Relaxed crystal structures

LuRhZn (Pnma), relaxed in r2SCAN:
{"group": "Pnma", "cell": {"a": 6.776, "b": 3.965, "c": 7.949}, "sites": [["Lu", "4c", 0.0384, 0.25, 0.6818], ["Rh", "4c", 0.2552, 0.25, 0.3749], ["Zn", "4c", 0.1366, 0.25, 0.063]]}

Ca2LuRh2 (Immm), relaxed in PBE:
{"group": "Immm", "cell": {"a": 9.283, "b": 6.089, "c": 4.21}, "sites": [["Ca", "4f", 0.1966, 0.5, 0], ["Lu", "2a", 0, 0, 0], ["Rh", "4h", 0, 0.278, 0.5]]}

LiLuRh (Pnma), relaxed in PBE:
{"group": "Pnma", "cell": {"a": 6.721, "b": 3.915, "c": 8.334}, "sites": [["Lu", "4c", 0.0531, 0.25, 0.6716], ["Rh", "4c", 0.2387, 0.25, 0.3591], ["Li", "4c", 0.123, 0.25, 0.0496]]}

LuMg2Rh (Cmcm), relaxed in r2SCAN:
{"group": "Cmcm", "cell": {"a": 4.003, "b": 9.776, "c": 8.425}, "sites": [["Lu", "4c", 0, 0.4378, 0.25], ["Rh", "4c", 0, 0.7375, 0.25], ["Mg", "8f", 0, 0.1517, 0.0561]]}

LuRh4Zn3 (Cmmm), relaxed in PBE:
{"group": "Cmmm", "cell": {"a": 8.744, "b": 6.265, "c": 4.376}, "sites": [["Lu", "2a", 0, 0, 0], ["Zn", "2b", 0.5, 0, 0], ["Zn", "4h", 0.2432, 0, 0.5], ["Rh", "4e", 0.25, 0.25, 0], ["Rh", "4j", 0, 0.2727, 0.5]]}

Li3LuRh4 (Cmmm), relaxed in r2SCAN:
{"group": "Cmmm", "cell": {"a": 8.676, "b": 6.08, "c": 4.243}, "sites": [["Lu", "2a", 0, 0, 0], ["Li", "2b", 0.5, 0, 0], ["Li", "4h", 0.2452, 0, 0.5], ["Rh", "4e", 0.25, 0.25, 0], ["Rh", "4j", 0, 0.2802, 0.5]]}

LuRh4Zn3 (Cmmm), relaxed in r2SCAN:
{"group": "Cmmm", "cell": {"a": 8.66, "b": 6.186, "c": 4.331}, "sites": [["Lu", "2a", 0, 0, 0], ["Zn", "2b", 0.5, 0, 0], ["Zn", "4h", 0.2443, 0, 0.5], ["Rh", "4e", 0.25, 0.25, 0], ["Rh", "4j", 0, 0.2714, 0.5]]}

LuRh4Zn3 (Im-3m), relaxed in r2SCAN:
{"group": "Im-3m", "cell": {"a": 6.145}, "sites": [["Lu", "2a", 0, 0, 0], ["Zn", "6b", 0, 0.5, 0.5], ["Rh", "8c", 0.25, 0.25, 0.25]]}

LuRh4Al3 (Cmmm), relaxed in r2SCAN:
{"group": "Cmmm", "cell": {"a": 8.679, "b": 6.238, "c": 4.297}, "sites": [["Lu", "2a", 0, 0, 0], ["Al", "2b", 0.5, 0, 0], ["Al", "4h", 0.2536, 0, 0.5], ["Rh", "4e", 0.25, 0.25, 0], ["Rh", "4j", 0, 0.2671, 0.5]]}

LuRh5Zn4 (Cmmm), relaxed in r2SCAN:
{"group": "Cmmm", "cell": {"a": 21.282, "b": 4.264, "c": 3.147}, "sites": [["Lu", "2a", 0, 0, 0], ["Zn", "4g", 0.3974, 0, 0], ["Zn", "4g", 0.2046, 0, 0], ["Rh", "2c", 0.5, 0, 0.5], ["Rh", "4h", 0.108, 0, 0.5], ["Rh", "4h", 0.3005, 0, 0.5]]}
